Relaxed surfaces of CaTi2O4 (Cmcm)

Miller indices refer to the conventional cell with roughly a = 3.1 Å, b = 9.7 Å, c = 10.0 Å. A slab's termination, or an adsorbate's site, needn't be the most stable one. Unless it was free, the lattice is the bulk crystal's, which may come from another functional.

A (130) slab (10 Ca, 40 O and 20 Ti atoms, net moment 3.7 μB), relaxed in r2SCAN:
70
Lattice="6.69 0 0 0 10.0344 0 0 0 25.5442" pbc="T T F"
O 1.767 7.526 7.418
Ca 6.151 7.526 7.527
O 4.296 6.06 7.925
O 4.296 8.992 7.925
O 0.282 5.144 8.241
Ti 2.299 5.815 8.2
Ti 2.299 9.236 8.2
O 0.282 9.907 8.241
Ti 5.086 0.562 8.675
Ti 5.086 4.455 8.675
O 2.986 0.99 8.774
O 5.605 2.509 8.796
O 2.986 4.027 8.774
Ca 1.283 2.509 8.875
Ca 4.116 7.526 9.847
O 6.378 7.526 9.803
O 2.184 6.134 10.135
O 2.184 8.918 10.135
Ti 0.138 5.648 10.21
Ti 0.138 9.404 10.21
O 4.877 5.022 10.573
O 4.877 10.029 10.573
Ti 2.938 0.671 10.823
Ti 2.938 4.346 10.823
O 0.904 1.086 10.905
O 0.904 3.931 10.905
O 3.437 2.509 11.214
Ca 5.782 2.509 11.251
Ca 1.91 7.526 12.008
O 4.277 7.526 12.148
O 0.082 6.097 12.341
O 0.082 8.955 12.341
Ti 4.742 5.671 12.555
Ti 4.742 9.381 12.555
O 2.809 0 12.772
O 2.809 5.017 12.772
Ti 0.876 0.654 12.989
Ti 0.876 4.364 12.989
O 5.536 1.079 13.203
O 5.536 3.938 13.203
O 1.341 2.509 13.396
Ca 3.709 2.509 13.536
O 2.181 7.526 14.33
Ca 6.526 7.526 14.293
O 4.714 6.103 14.64
O 4.714 8.948 14.64
Ti 2.68 5.688 14.721
Ti 2.68 9.363 14.721
O 0.741 0.005 14.971
O 0.741 5.012 14.971
Ti 5.48 0.631 15.334
Ti 5.48 4.386 15.334
O 3.434 1.117 15.409
O 3.434 3.901 15.409
Ca 1.503 2.509 15.697
O 5.93 2.509 15.741
O 0.013 7.526 16.749
Ca 4.336 7.526 16.67
O 2.633 6.007 16.771
O 2.633 9.045 16.771
Ti 0.532 5.579 16.869
Ti 0.532 9.472 16.869
O 5.336 0.127 17.303
Ti 3.319 0.798 17.344
Ti 3.319 4.219 17.344
O 5.336 4.89 17.303
O 1.322 1.043 17.62
O 1.322 3.975 17.62
Ca 6.157 2.509 18.017
O 3.852 2.509 18.126

A (131) slab (10 Ca, 40 O and 20 Ti atoms, net moment 5.6 μB), relaxed in r2SCAN with the first 27 atoms held:
70
Lattice="6.69 0 0 2.1142 10.2786 0 0 0 25.7128" pbc="T T F"
O 4.923 7.866 11.017
Ti 2.996 8.431 11.437
O 7.62 8.813 11.681
O 6.802 3.625 11.903
Ca 1.958 5.11 11.858
Ti 4.736 3.175 11.962
O 4.295 5.088 11.957
O 2.809 2.485 12.104
Ti 0.882 1.796 12.245
O 3.438 10.162 12.25
O 5.506 1.346 12.305
Ca 5.774 10.14 12.349
O 6.802 6.436 12.527
Ti 4.736 6.819 12.77
O 2.809 7.384 13.191
Ti 7.572 7.948 13.611
O 5.506 8.331 13.855
Ca 6.534 4.627 14.032
Ti 2.622 2.693 14.136
O 4.688 3.142 14.077
O 2.181 4.605 14.131
O 0.695 2.003 14.278
Ti 5.458 1.313 14.42
O 8.013 9.679 14.424
O 3.392 0.864 14.479
Ca 3.66 9.657 14.523
O 4.688 5.954 14.701
O 1.838 6.132 7.392
O 4.34 4.606 7.528
Ca 6.234 6.051 7.501
O 7.041 3.699 7.741
O 5.797 1.169 7.779
Ti 2.392 4.283 7.771
Ca 1.288 0.993 7.973
O 3.061 2.381 7.952
Ti 5.166 2.855 7.974
O 4.376 7.429 8.18
Ti 2.388 7.611 8.491
O 7.055 8.254 8.773
Ti 5.21 8.776 9.285
O 3.055 9.293 9.39
Ca 4.17 5.588 9.739
Ti 6.914 3.679 9.762
O 2.26 4.147 9.751
O 6.443 5.596 9.76
O 3.467 0.316 9.944
O 4.949 3.026 9.933
Ca 5.781 0.294 9.973
O 0.957 1.838 10.1
Ti 3.027 2.257 10.052
O 2.251 6.901 10.341
Ti 6.897 7.314 10.574
Ti 2.672 6.293 14.929
O 7.377 6.858 15.339
Ti 5.455 7.495 15.836
O 3.399 7.962 16.039
Ti 0.578 2.204 16.227
O 2.612 2.622 16.232
Ti 3.303 0.796 16.446
Ca 4.423 4.026 16.351
O 5.324 1.485 16.456
O 6.748 4.08 16.474
O 5.881 9.222 16.635
O 1.292 0.492 16.708
O 2.619 5.359 16.796
Ca 8.175 9.323 16.816
Ti 7.243 5.967 17.097
O 5.285 6.28 17.502
Ti 3.394 6.84 17.628
O 1.527 7.304 18.061

A (110) slab (8 Ca, 32 O and 16 Ti atoms, net moment 7.8 μB), relaxed in r2SCAN:
56
Lattice="5.089 0 0 0 10.0344 0 0 0 26.3739" pbc="T T F"
O 0.755 7.526 7.389
O 1.491 0.863 8.006
O 1.491 4.154 8.006
Ti 0.615 5.719 8.101
Ti 0.615 9.333 8.101
Ca 3.062 7.526 8.499
O 3.99 5.294 8.736
O 3.99 9.757 8.736
Ca 0.249 2.509 8.926
O 1.58 6.179 9.705
O 1.58 8.873 9.705
Ti 2.583 0.622 9.828
O 3.177 2.509 9.85
Ti 2.583 4.395 9.828
O 4.243 7.526 10.439
Ti 4.855 5.672 10.658
Ti 4.855 9.379 10.658
O 0.766 1.065 10.858
O 0.766 3.952 10.858
Ca 2.139 7.526 11.487
O 3.224 0.019 11.711
O 3.224 4.998 11.711
Ca 4.339 2.509 11.947
O 0.603 6.108 12.557
O 0.603 8.944 12.557
Ti 1.606 0.649 12.805
Ti 1.606 4.368 12.805
O 2.218 2.509 12.932
O 3.328 7.526 13.442
Ti 3.939 5.667 13.569
Ti 3.939 9.385 13.569
O 4.942 1.09 13.817
O 4.942 3.927 13.817
Ca 1.206 7.526 14.427
O 2.322 5.036 14.663
O 2.322 10.016 14.663
Ca 3.407 2.509 14.887
O 4.78 6.083 15.516
O 4.78 8.969 15.516
Ti 0.691 0.655 15.716
Ti 0.691 4.362 15.716
O 1.302 2.509 15.935
Ti 2.963 5.64 16.546
O 2.369 7.526 16.524
Ti 2.963 9.412 16.546
O 3.966 1.162 16.669
O 3.966 3.856 16.669
Ca 0.207 7.526 17.448
O 1.556 0.277 17.638
O 1.556 4.74 17.638
Ca 2.484 2.509 17.875
Ti 4.931 0.701 18.272
Ti 4.931 4.316 18.272
O 4.055 5.88 18.368
O 4.055 9.172 18.368
O 4.791 2.509 18.985
